Relaxed point defects in TiSi11N16 (Pm)

Each is one defect in a periodic cell, named by the atoms that it adds and removes. Nearby atoms may have rearranged, and its site needn't be the most stable one. Unless it was free, the lattice is the bulk crystal's, which may come from another functional.

One N vacancy (N63Si44Ti4, charge -3), loosely relaxed in r2SCAN:
111
Lattice="3.84 5.8509 -6.6107 3.84 -5.8509 -6.6107 -11.6 0 -6.6107" pbc="T T T"
Si -3.677 -0.001 -17.169
N -3.741 0.001 -15.481
N -0.983 -0.001 -15.361
N 3.785 0.003 -15.414
Ti -5.571 -2.839 -14.791
Ti -5.6 0.259 -14.838
Ti -5.601 2.664 -14.839
Si 2.197 0.002 -14.732
Si -2.451 -2.925 -14.407
Si -2.453 0.002 -14.399
Si 5.177 0.001 -14.368
Si -2.454 2.923 -14.399
N -2.405 -1.468 -13.432
N -2.397 1.462 -13.428
N 2.356 0.003 -13.004
N -5.255 -2.927 -12.894
N -5.208 -0.013 -12.91
N -5.208 2.935 -12.91
Si 2.381 -1.465 -12.074
Si -5.274 1.461 -12.076
Si -5.27 -4.389 -12.014
Si -5.253 -1.448 -12.027
Si 2.408 1.461 -12.029
Si -5.253 4.371 -12.027
Si -2.276 -4.389 -11.704
Si -2.273 -1.464 -11.702
Si 5.403 -1.465 -11.673
Si -2.28 1.462 -11.699
Si -2.273 4.388 -11.702
Si 5.412 1.462 -11.631
N -1.428 -2.93 -11.24
N -1.43 -0.003 -11.237
N 6.273 -0.015 -11.225
N -1.43 2.927 -11.237
N -6.747 -4.389 -11.108
N -6.734 -1.462 -11.105
N 0.963 -1.466 -11.052
N 3.769 -1.479 -11.062
N -6.74 1.462 -11.118
N 0.957 1.462 -11.059
N -6.734 4.386 -11.105
N -3.852 -4.39 -10.983
N -3.844 -1.474 -10.979
N -3.854 1.461 -10.993
N 3.796 1.46 -11.013
N -3.844 4.396 -10.98
Si -7.517 -2.925 -10.558
Si -7.513 0.002 -10.587
Si -7.513 2.922 -10.587
Si 0.159 -2.927 -10.531
Si 0.162 0.003 -10.536
Si 0.162 2.921 -10.536
Si -4.051 -4.389 -9.27
Si -4.05 -1.466 -9.273
Si 3.486 -1.446 -9.34
Si -4.056 1.462 -9.294
Si -4.05 4.39 -9.273
Si 3.698 1.461 -9.203
N -7.582 -2.925 -8.87
N 2.66 -2.93 -8.863
N -7.595 0.008 -8.888
N 2.659 0.002 -8.867
N -7.595 2.918 -8.888
N 2.66 2.921 -8.866
N -4.824 -2.926 -8.75
N -0.054 -2.928 -8.803
N -4.832 -0.001 -8.761
N -0.058 0 -8.809
N -4.832 2.924 -8.761
N -0.058 2.925 -8.81
N 5.015 -1.384 -8.672
N -2.458 -4.389 -8.574
N -2.46 -1.467 -8.568
N -10.39 1.462 -8.64
N -2.464 1.462 -8.584
N -2.46 4.39 -8.569
Ti -9.41 -0.087 -8.18
Si -1.642 -2.93 -8.121
Si -1.645 0.001 -8.136
Si -1.645 2.922 -8.136
Si 1.337 -2.928 -7.756
Si -6.291 -0.001 -7.796
Si 1.345 0.005 -7.778
Si 1.345 2.92 -7.778
N 1.387 -4.389 -6.794
N -6.246 -1.458 -6.822
N 1.376 -1.459 -6.809
N -6.258 1.463 -6.826
N 1.372 1.463 -6.807
N 1.375 4.384 -6.809
N -1.483 -2.932 -6.394
N -1.498 0.001 -6.406
N -1.498 2.92 -6.406
N -9.094 -0.001 -6.284
Si -1.459 -1.464 -5.463
Si -1.457 1.461 -5.459
Si 1.563 -1.463 -5.062
Si 1.568 1.462 -5.066
N 2.433 -2.912 -4.614
N -5.268 0.002 -4.629
N 2.417 0 -4.602
N 2.417 2.924 -4.603
N -0.071 -1.452 -4.451
N -2.877 -1.462 -4.441
N -2.873 1.462 -4.436
N -0.063 1.461 -4.439
Si -3.681 0 -3.921
Si -0.352 -1.482 -2.728
Si -0.337 1.461 -2.719
N -1.179 0.003 -2.252
N 1.178 -1.543 -2.061

One N vacancy (N63Si44Ti4, charge +1), loosely relaxed in r2SCAN:
111
Lattice="3.84 5.8509 -6.6107 3.84 -5.8509 -6.6107 -11.6 0 -6.6107" pbc="T T T"
Si -3.692 -0.007 -17.191
N -3.815 0.005 -15.464
N -1.024 -0.004 -15.399
N 3.792 0.005 -15.413
N -6.528 -1.448 -15.32
Ti -5.604 0.049 -14.851
Ti -5.607 2.869 -14.853
Ti -5.509 -2.917 -14.792
Si 2.198 0.003 -14.739
Si -2.411 -2.93 -14.392
Si -2.439 -0.004 -14.389
Si 5.167 -0.003 -14.365
Si -2.439 2.929 -14.39
N -2.434 -1.464 -13.441
N -2.444 1.463 -13.445
N -5.327 0.004 -12.974
N 2.372 0.003 -13.007
N -5.327 2.917 -12.976
N -5.274 -2.931 -12.91
Si 2.375 -1.468 -12.082
Si 2.388 1.461 -12.056
Si -5.259 -4.39 -11.996
Si -5.271 -1.462 -12.02
Si -5.262 1.461 -12.028
Si -5.271 4.383 -12.02
Si -2.263 -4.389 -11.699
Si -2.265 -1.463 -11.704
Si 5.394 -1.469 -11.661
Si -2.26 1.462 -11.707
Si 5.408 1.463 -11.677
Si -2.265 4.386 -11.705
N -1.42 0 -11.253
N -1.421 2.924 -11.254
N -1.426 -2.923 -11.246
N -6.746 -4.389 -11.075
N -6.747 -1.463 -11.1
N 6.234 0.006 -11.147
N -6.738 1.462 -11.112
N -6.748 4.387 -11.1
N -3.852 -4.39 -10.99
N 0.984 -1.464 -11.031
N 3.768 -1.469 -11.049
N -3.862 -1.444 -11.009
N -3.86 1.461 -11.018
N 0.984 1.462 -11.033
N 3.804 1.461 -11.016
N -3.862 4.365 -11.01
Si -7.531 -2.921 -10.581
Si -7.528 0.004 -10.589
Si -7.528 2.92 -10.589
Si 0.164 -2.927 -10.533
Si 0.169 0 -10.538
Si 0.168 2.924 -10.537
Si 3.48 -1.474 -9.352
Si -4.053 -4.39 -9.274
Si -4.045 -1.462 -9.283
Si -4.036 1.462 -9.288
Si 3.56 1.463 -9.303
Si -4.047 4.385 -9.284
N -7.656 -2.929 -8.854
N -7.586 0.002 -8.875
N -7.586 2.923 -8.875
N -4.863 -2.923 -8.788
N -0.048 -2.93 -8.803
N 2.69 -2.924 -8.828
N -4.827 0.003 -8.775
N -0.025 -0.006 -8.806
N 2.751 0.008 -8.78
N -4.828 2.92 -8.775
N -0.026 2.932 -8.806
N 2.749 2.917 -8.78
N -10.367 -1.48 -8.71
N -10.381 1.463 -8.655
N -2.472 -4.389 -8.571
N -2.457 -1.469 -8.588
N -2.441 1.461 -8.61
N -2.459 4.392 -8.589
Ti -9.351 -0.008 -8.182
Si -1.641 -2.931 -8.128
Si -1.629 -0.003 -8.143
Si -1.63 2.927 -8.143
Si 1.327 -2.924 -7.753
Si -6.251 0.004 -7.782
Si 1.343 0.005 -7.741
Si 1.341 2.922 -7.741
N 1.404 -4.389 -6.795
N -6.275 -1.462 -6.832
N 1.404 -1.466 -6.792
N -6.262 1.463 -6.825
N 1.397 1.464 -6.787
N 1.403 4.391 -6.789
N -1.468 -2.931 -6.396
N -1.483 -0.001 -6.412
N -1.484 2.922 -6.412
N -9.114 0.001 -6.299
Si -1.463 -1.461 -5.471
Si -1.463 1.461 -5.468
Si 1.554 -1.458 -5.053
Si 1.558 1.462 -5.049
N -5.266 -0.004 -4.636
N 2.413 -0.001 -4.576
N 2.413 2.924 -4.576
N 2.395 -2.932 -4.537
N -2.855 -1.464 -4.421
N -0.07 -1.46 -4.438
N -2.864 1.461 -4.427
N -0.067 1.461 -4.432
Si -3.676 -0.001 -3.921
Si -0.36 -1.453 -2.741
Si -0.353 1.462 -2.729
N -1.15 -0.003 -2.217

One N vacancy (N63Si44Ti4, charge -1, atomic moments summing to 1.6 μB), loosely relaxed in r2SCAN:
111
Lattice="3.84 5.8509 -6.6107 3.84 -5.8509 -6.6107 -11.6 0 -6.6107" pbc="T T T"
Si -3.677 -0.002 -17.186
N -3.767 0.004 -15.481
N -1.002 -0.002 -15.383
N 3.787 0.002 -15.414
Ti -5.548 -2.869 -14.8
Ti -5.588 0.199 -14.842
Ti -5.587 2.725 -14.842
Si 2.196 0.002 -14.736
Si -2.435 -2.926 -14.398
Si -2.444 0 -14.397
Si 5.173 -0.002 -14.37
Si -2.444 2.925 -14.397
N -2.421 -1.464 -13.438
N -2.417 1.462 -13.436
N 2.364 0.002 -13.007
N -5.26 -2.924 -12.914
N -5.268 0.006 -12.931
N -5.268 2.916 -12.931
Si 2.38 -1.466 -12.075
Si -5.259 -4.39 -12.016
Si -5.261 -1.45 -12.027
Si -5.261 1.461 -12.027
Si 2.396 1.461 -12.043
Si -5.261 4.373 -12.028
Si -2.268 -4.389 -11.704
Si -2.268 -1.462 -11.704
Si 5.397 -1.463 -11.664
Si -2.268 1.462 -11.702
Si 5.409 1.462 -11.671
Si -2.268 4.386 -11.704
N -1.427 -2.926 -11.245
N -1.426 -0.002 -11.243
N 6.256 0.002 -11.185
N -1.426 2.925 -11.243
N -6.741 -4.389 -11.108
N -6.739 -1.462 -11.105
N 3.769 -1.472 -11.051
N -6.741 1.462 -11.103
N -6.739 4.386 -11.106
N -3.852 -4.39 -10.993
N -3.853 -1.46 -10.996
N 0.973 -1.464 -11.042
N -3.852 1.461 -10.995
N 0.968 1.462 -11.047
N 3.801 1.461 -11.024
N -3.854 4.381 -10.996
Si -7.518 -2.924 -10.575
Si -7.523 0 -10.585
Si -7.523 2.924 -10.585
Si 0.161 -2.926 -10.532
Si 0.165 0.001 -10.535
Si 0.165 2.922 -10.535
Si -4.051 -4.389 -9.277
Si -4.048 -1.465 -9.28
Si 3.486 -1.453 -9.339
Si -4.046 1.461 -9.282
Si 3.632 1.462 -9.262
Si -4.049 4.388 -9.28
N -7.607 -2.928 -8.87
N -7.599 0.002 -8.877
N -7.599 2.924 -8.877
N -4.841 -2.926 -8.772
N -0.052 -2.927 -8.803
N 2.677 -2.925 -8.846
N -4.835 -0.001 -8.769
N -0.045 -0.002 -8.806
N 2.693 0.008 -8.828
N -4.835 2.924 -8.77
N -0.045 2.928 -8.806
N 2.693 2.916 -8.829
N 5.039 -1.399 -8.673
N -2.465 -4.389 -8.577
N -2.461 -1.467 -8.578
N -10.387 1.462 -8.646
N -2.456 1.462 -8.589
N -2.461 4.39 -8.578
Ti -9.388 -0.058 -8.189
Si -1.643 -2.93 -8.125
Si -1.639 -0.002 -8.136
Si -1.639 2.925 -8.136
Si 1.333 -2.924 -7.759
Si -6.275 0 -7.788
Si 1.343 0.004 -7.76
Si 1.343 2.921 -7.76
N 1.396 -4.388 -6.802
N -6.261 -1.462 -6.827
N 1.391 -1.464 -6.798
N -6.263 1.463 -6.827
N 1.386 1.463 -6.796
N 1.391 4.39 -6.798
N -1.476 -2.931 -6.396
N -1.489 0 -6.406
N -1.489 2.922 -6.406
N -9.1 -0.005 -6.304
Si -1.46 -1.463 -5.464
Si -1.46 1.461 -5.462
Si 1.558 -1.463 -5.054
Si 1.561 1.462 -5.058
N 2.416 -2.929 -4.574
N -5.267 -0.001 -4.635
N 2.414 -0.001 -4.585
N 2.413 2.925 -4.586
N -2.867 -1.463 -4.431
N -0.07 -1.458 -4.44
N -2.869 1.462 -4.432
N -0.065 1.461 -4.433
Si -3.679 -0.001 -3.922
Si -0.354 -1.474 -2.728
Si -0.349 1.462 -2.723
N -1.163 -0.002 -2.236
N 1.199 -1.528 -2.063

One N vacancy (N63Si44Ti4, charge -2, atomic moments summing to 0.7 μB), loosely relaxed in r2SCAN:
111
Lattice="3.84 5.8509 -6.6107 3.84 -5.8509 -6.6107 -11.6 0 -6.6107" pbc="T T T"
Si -3.677 -0.001 -17.179
N -3.748 0.002 -15.482
N -0.989 -0.001 -15.372
N 3.785 0.001 -15.416
Ti -5.567 -2.843 -14.799
Ti -5.569 0.215 -14.806
Ti -5.57 2.707 -14.807
Si 2.197 0.002 -14.736
Si -2.447 -2.925 -14.404
Si -2.443 0 -14.398
Si 5.174 -0.002 -14.374
Si -2.443 2.924 -14.398
N -2.413 -1.465 -13.435
N -2.406 1.462 -13.432
N 2.358 0.003 -13.008
N -5.26 -2.926 -12.904
N -5.233 -0.006 -12.905
N -5.233 2.928 -12.905
Si 2.379 -1.465 -12.076
Si -5.265 -4.39 -12.018
Si -5.256 -1.457 -12.021
Si -5.262 1.461 -12.039
Si 2.4 1.461 -12.04
Si -5.257 4.379 -12.022
Si -2.273 -4.389 -11.706
Si -2.27 -1.464 -11.703
Si 5.399 -1.461 -11.668
Si -2.272 1.462 -11.7
Si 5.41 1.462 -11.667
Si -2.27 4.388 -11.703
N -1.427 -2.929 -11.244
N -1.428 -0.003 -11.24
N 6.264 -0.001 -11.204
N -1.428 2.927 -11.239
N -6.743 -4.389 -11.108
N -6.739 -1.463 -11.106
N 3.767 -1.472 -11.059
N -6.743 1.462 -11.113
N 0.962 1.462 -11.055
N -6.739 4.387 -11.107
N -3.853 -4.39 -10.99
N -3.847 -1.471 -10.986
N 0.968 -1.464 -11.047
N -3.85 1.461 -10.989
N 3.8 1.461 -11.03
N -3.847 4.391 -10.986
Si -7.517 -2.926 -10.568
Si -7.519 0 -10.584
Si -7.52 2.924 -10.584
Si 0.16 -2.926 -10.534
Si 0.164 0.002 -10.535
Si 0.164 2.921 -10.535
Si -4.048 -4.389 -9.276
Si -4.048 -1.465 -9.275
Si 3.48 -1.447 -9.343
Si -4.05 1.461 -9.283
Si -4.048 4.388 -9.275
Si 3.662 1.462 -9.248
N -7.588 -2.926 -8.871
N 2.665 -2.928 -8.86
N -7.598 0.004 -8.884
N 2.671 0.008 -8.851
N -7.598 2.922 -8.884
N 2.67 2.916 -8.852
N -4.829 -2.927 -8.761
N -0.054 -2.926 -8.806
N -4.835 -0.001 -8.766
N -0.052 -0.001 -8.807
N -4.835 2.924 -8.766
N -0.052 2.927 -8.807
N 5.015 -1.388 -8.673
N -2.46 -4.389 -8.579
N -2.46 -1.465 -8.573
N -10.387 1.462 -8.64
N -2.46 1.462 -8.584
N -2.46 4.388 -8.573
Ti -9.407 -0.083 -8.188
Si -1.643 -2.929 -8.125
Si -1.642 0 -8.135
Si -1.642 2.923 -8.135
Si 1.334 -2.924 -7.763
Si -6.287 -0.001 -7.793
Si 1.343 0.006 -7.769
Si 1.343 2.92 -7.769
N 1.392 -4.388 -6.806
N -6.253 -1.461 -6.825
N 1.386 -1.462 -6.804
N -6.263 1.463 -6.828
N 1.381 1.463 -6.8
N 1.385 4.388 -6.804
N -1.481 -2.932 -6.397
N -1.493 0.001 -6.406
N -1.493 2.921 -6.406
N -9.099 -0.003 -6.294
Si -1.461 -1.464 -5.465
Si -1.458 1.461 -5.459
Si 1.559 -1.466 -5.057
Si 1.564 1.462 -5.06
N 2.424 -2.926 -4.593
N -5.267 0.001 -4.634
N 2.414 -0.002 -4.592
N 2.414 2.926 -4.593
N -2.872 -1.463 -4.437
N -0.072 -1.457 -4.449
N -2.872 1.462 -4.436
N -0.063 1.461 -4.436
Si -3.68 -0.001 -3.923
Si -0.359 -1.48 -2.732
Si -0.342 1.462 -2.721
N -1.175 0.001 -2.249
N 1.176 -1.539 -2.061

One Ti vacancy (N64Si44Ti3, charge -4), loosely relaxed in r2SCAN:
111
Lattice="3.84 5.8509 -6.6107 3.84 -5.8509 -6.6107 -11.6 0 -6.6107" pbc="T T T"
Si -3.717 0.001 -17.11
N -3.751 0.004 -15.488
N -0.963 0 -15.307
Ti -5.536 -2.719 -14.769
Si 2.203 0 -14.757
Ti -5.536 2.717 -14.77
Si -2.455 -2.912 -14.394
Si -2.543 0.001 -14.413
Si 5.192 0.001 -14.379
Si -2.455 2.913 -14.394
N -2.407 -1.471 -13.42
N -2.407 1.473 -13.419
N 2.333 -0.001 -13.031
N -5.244 -2.908 -12.866
N -5.177 0 -12.876
N -5.244 2.907 -12.867
Si 2.377 -1.461 -12.081
Si 2.377 1.459 -12.081
Si -5.282 -4.369 -12.002
Si -5.259 -1.396 -12.038
Si -5.259 1.395 -12.038
Si -5.282 4.368 -12.001
Si -2.292 -4.386 -11.694
Si -2.293 -1.463 -11.701
Si 5.405 -1.45 -11.661
Si -2.293 1.464 -11.701
Si 5.404 1.45 -11.66
Si -2.292 4.387 -11.694
N 6.272 0 -11.29
N -1.433 -2.932 -11.237
N -1.441 0 -11.233
N -1.433 2.932 -11.237
N -6.764 -4.391 -11.128
N -6.745 -1.464 -11.09
N 0.951 -1.462 -11.071
N 3.758 -1.462 -11.077
N -6.745 1.464 -11.089
N 0.951 1.462 -11.071
N 3.758 1.461 -11.078
N -6.764 4.391 -11.126
N -3.861 -4.401 -10.968
N -3.842 -1.496 -10.955
N -3.842 1.494 -10.955
N -3.861 4.399 -10.968
Si -7.515 -2.931 -10.582
Si -7.509 0 -10.586
Si -7.515 2.931 -10.581
Si 0.154 -2.924 -10.546
Si 0.147 0 -10.545
Si 0.154 2.925 -10.546
Si -4.06 -4.401 -9.251
Si -4.054 -1.47 -9.27
Si 3.532 -1.445 -9.336
Si 3.533 1.444 -9.337
Si -4.053 1.47 -9.27
Si -4.06 4.401 -9.251
N -7.58 -2.908 -8.886
N 2.651 -2.926 -8.883
N -7.603 0.002 -8.871
N 2.63 0 -8.902
N -7.58 2.912 -8.886
N 2.651 2.925 -8.883
N -0.041 -5.85 -8.819
N -0.056 -2.916 -8.818
N -0.064 0.001 -8.815
N -0.056 2.918 -8.818
N -4.82 -2.928 -8.729
N 5.042 -1.433 -8.724
N -4.832 0 -8.745
N 5.043 1.432 -8.727
N -4.82 2.929 -8.729
N -2.444 -4.384 -8.59
N -10.373 -1.507 -8.613
N -2.463 -1.458 -8.558
N -10.373 1.505 -8.614
N -2.463 1.458 -8.558
N -2.444 4.384 -8.59
Ti -9.384 0 -8.152
Si -1.643 -2.921 -8.138
Si -1.645 0 -8.128
Si -1.643 2.921 -8.138
Si 1.338 -2.926 -7.779
Si -6.289 0.001 -7.782
Si 1.338 0 -7.787
Si 1.338 2.927 -7.779
N 1.37 -4.382 -6.82
N -6.261 -1.46 -6.815
N 1.373 -1.459 -6.819
N -6.261 1.462 -6.816
N 1.373 1.46 -6.819
N 1.37 4.384 -6.821
N -1.491 -2.922 -6.408
N -1.473 -0.001 -6.396
N -1.491 2.921 -6.408
N -9.076 -0.001 -6.279
Si -1.443 -1.466 -5.453
Si -1.443 1.464 -5.453
Si 1.578 -1.468 -5.072
Si 1.579 1.468 -5.072
N 2.425 -2.924 -4.631
N -5.273 0 -4.628
N 2.418 0 -4.608
N 2.425 2.925 -4.63
N -2.872 -1.462 -4.449
N -0.05 -1.465 -4.433
N -2.872 1.462 -4.449
N -0.05 1.463 -4.433
Si -3.681 0 -3.936
Si -0.308 -1.484 -2.704
Si -0.308 1.483 -2.704
N -1.142 -0.001 -2.243

One Ti vacancy (N64Si44Ti3, charge -3, atomic moments summing to 0.7 μB), relaxed in r2SCAN:
111
Lattice="3.84 5.8509 -6.6107 3.84 -5.8509 -6.6107 -11.6 0 -6.6107" pbc="T T T"
Si -3.725 -0.002 -17.199
N -3.749 0.004 -15.495
N -0.971 0 -15.32
Ti -5.562 -2.73 -14.76
Si 2.206 0 -14.758
Ti -5.562 2.731 -14.761
Si -2.442 -2.904 -14.392
Si -2.472 0 -14.368
Si 5.19 0.001 -14.383
Si -2.443 2.907 -14.391
N -2.407 -1.463 -13.414
N -2.408 1.465 -13.415
N 2.339 -0.001 -13.033
N -5.256 -2.907 -12.858
N -5.18 -0.002 -12.868
N -5.253 2.904 -12.86
Si 2.377 -1.461 -12.083
Si 2.377 1.459 -12.082
Si -5.268 -4.37 -12.004
Si -5.263 -1.396 -12.027
Si -5.262 1.394 -12.029
Si -5.268 4.368 -12.005
Si -2.284 -4.387 -11.699
Si -2.29 -1.465 -11.683
Si 5.392 -1.458 -11.67
Si -2.29 1.465 -11.683
Si 5.393 1.457 -11.669
Si -2.284 4.387 -11.7
N 6.264 -0.001 -11.29
N -1.428 -2.933 -11.244
N -1.437 0 -11.234
N -1.427 2.934 -11.245
N -6.759 -4.401 -11.119
N -6.749 -1.467 -11.067
N 0.953 -1.462 -11.071
N 3.758 -1.462 -11.074
N -6.748 1.467 -11.067
N 0.954 1.462 -11.071
N 3.758 1.459 -11.074
N -6.76 4.399 -11.125
N -3.855 -4.403 -10.971
N -3.843 -1.498 -10.952
N -3.842 1.496 -10.953
N -3.855 4.401 -10.972
Si -7.523 -2.935 -10.589
Si -7.522 0 -10.583
Si -7.523 2.935 -10.592
Si 0.16 -2.925 -10.545
Si 0.154 0 -10.542
Si 0.16 2.925 -10.545
Si -4.051 -4.395 -9.258
Si -4.05 -1.468 -9.266
Si 3.532 -1.441 -9.334
Si 3.532 1.441 -9.334
Si -4.05 1.467 -9.266
Si -4.051 4.395 -9.259
N -7.576 -3.023 -8.886
N 2.656 -2.922 -8.884
N -7.609 0.004 -8.864
N 2.629 0 -8.904
N 2.655 2.922 -8.885
N -7.575 3.033 -8.887
N -0.042 -5.85 -8.821
N -0.056 -2.918 -8.819
N -0.064 0.001 -8.814
N -0.056 2.92 -8.819
N -4.819 -2.93 -8.729
N 5.041 -1.426 -8.701
N -4.834 0 -8.742
N 5.04 1.426 -8.699
N -4.82 2.93 -8.73
N -2.447 -4.385 -8.588
N -10.378 -1.503 -8.619
N -2.463 -1.459 -8.559
N -10.378 1.503 -8.619
N -2.463 1.459 -8.559
N -2.447 4.385 -8.588
Ti -9.397 0 -8.153
Si -1.641 -2.921 -8.138
Si -1.644 0 -8.127
Si -1.641 2.921 -8.138
Si 1.339 -2.925 -7.782
Si -6.287 0.001 -7.78
Si 1.337 0.001 -7.788
Si 1.339 2.926 -7.782
N 1.373 -4.383 -6.82
N -6.272 -1.467 -6.825
N 1.376 -1.46 -6.82
N -6.272 1.47 -6.825
N 1.376 1.462 -6.82
N 1.372 4.384 -6.821
N -1.488 -2.924 -6.411
N -1.474 -0.001 -6.399
N -1.489 2.922 -6.411
N -9.081 -0.001 -6.278
Si -1.444 -1.466 -5.459
Si -1.444 1.464 -5.459
Si 1.571 -1.467 -5.075
Si 1.57 1.466 -5.075
N 2.424 -2.926 -4.629
N -5.268 0 -4.641
N 2.413 0 -4.606
N 2.423 2.925 -4.629
N -2.87 -1.462 -4.449
N -0.054 -1.466 -4.435
N -2.87 1.462 -4.449
N -0.054 1.464 -4.435
Si -3.678 0 -3.937
Si -0.317 -1.483 -2.711
Si -0.317 1.483 -2.711
N -1.143 0 -2.245

One Si vacancy (N64Si43Ti4, charge -4), loosely relaxed in r2SCAN:
111
Lattice="3.84 5.8509 -6.6107 3.84 -5.8509 -6.6107 -11.6 0 -6.6107" pbc="T T T"
N -3.709 0.04 -15.355
N 3.782 0.001 -15.392
Ti -5.432 -0.005 -15.279
N -0.929 0.001 -15.348
Ti -5.491 -2.92 -14.801
Ti -5.482 2.903 -14.803
Si 2.178 0.001 -14.736
Si -2.414 -2.92 -14.417
Si -2.386 0.009 -14.388
Si -2.411 2.932 -14.415
Si 5.161 -0.002 -14.325
N -2.329 -1.476 -13.434
N -2.321 1.49 -13.429
N -5.146 -2.911 -12.964
N -5.275 -0.002 -13.042
N 2.313 -0.001 -13
N -5.143 2.907 -12.965
Si 2.347 -1.471 -12.058
Si -5.283 -1.416 -12.11
Si -5.281 1.413 -12.11
Si 2.347 1.47 -12.058
Si -5.276 -4.368 -11.99
Si -5.275 4.366 -11.993
Si -2.251 -4.39 -11.716
Si -2.276 -1.465 -11.713
Si -2.275 1.472 -11.71
Si -2.251 4.396 -11.714
Si 5.378 -1.434 -11.595
Si 5.379 1.428 -11.594
N -1.422 -2.927 -11.23
N -6.754 -1.435 -11.16
N -1.442 0.002 -11.228
N -6.753 1.437 -11.16
N -1.421 2.934 -11.226
N -6.614 -4.259 -11.085
N -6.617 4.263 -11.093
N -3.806 -4.393 -11.009
N -3.861 -1.452 -11.027
N 0.938 -1.46 -11.029
N 3.696 -1.537 -11.031
N 5.988 -0.004 -11.002
N -3.861 1.451 -11.026
N 0.939 1.461 -11.029
N 3.697 1.531 -11.032
N -3.806 4.392 -11.008
Si -7.464 -2.965 -10.622
Si -7.514 0.002 -10.62
Si -7.466 2.969 -10.626
Si 0.149 -2.924 -10.509
Si 0.134 0.001 -10.521
Si 0.151 2.927 -10.509
Si -4.054 -4.391 -9.314
Si -4.054 -1.461 -9.322
Si 3.464 -1.486 -9.322
Si -4.055 1.464 -9.322
Si 3.465 1.477 -9.323
Si -4.054 4.394 -9.314
N -7.559 -2.847 -8.892
N -7.581 0.011 -8.896
N -7.564 2.879 -8.894
N -4.797 -2.918 -8.769
N -0.066 -2.921 -8.783
N 2.635 -2.947 -8.825
N -4.826 0.002 -8.794
N -0.065 0.001 -8.79
N 2.654 -0.004 -8.835
N -4.799 2.921 -8.769
N -0.065 2.923 -8.782
N 2.637 2.938 -8.824
N 5 -1.547 -8.657
N 5.002 1.531 -8.662
N -2.454 -4.384 -8.586
N -10.412 -1.459 -8.609
N -2.465 -1.456 -8.595
N -10.414 1.44 -8.611
N -2.465 1.457 -8.594
N -2.454 4.385 -8.586
Si -1.666 -2.922 -8.131
Ti -9.348 -0.008 -8.143
Si -1.661 0.001 -8.129
Si -1.666 2.924 -8.131
Si -6.264 0.005 -7.805
Si 1.313 -2.94 -7.724
Si 1.32 -0.002 -7.742
Si 1.314 2.935 -7.724
N 1.357 -4.393 -6.765
N -6.203 -1.451 -6.836
N 1.356 -1.464 -6.783
N -6.205 1.462 -6.838
N 1.356 1.46 -6.783
N 1.356 4.389 -6.766
N -1.529 -2.916 -6.399
N -1.511 -0.001 -6.391
N -1.53 2.915 -6.399
N -9.013 -0.001 -6.308
Si -1.463 -1.464 -5.438
Si -1.463 1.463 -5.438
Si 1.566 -1.477 -5.029
Si 1.566 1.472 -5.029
N 2.399 -2.927 -4.569
N -5.232 0.003 -4.642
N 2.395 -0.002 -4.582
N 2.397 2.922 -4.571
N -2.868 -1.465 -4.404
N -0.077 -1.453 -4.412
N -0.077 1.447 -4.413
N -2.869 1.467 -4.404
Si -3.675 0.001 -3.895
Si -0.353 -1.465 -2.69
Si -0.355 1.455 -2.692
N -1.189 -0.005 -2.215
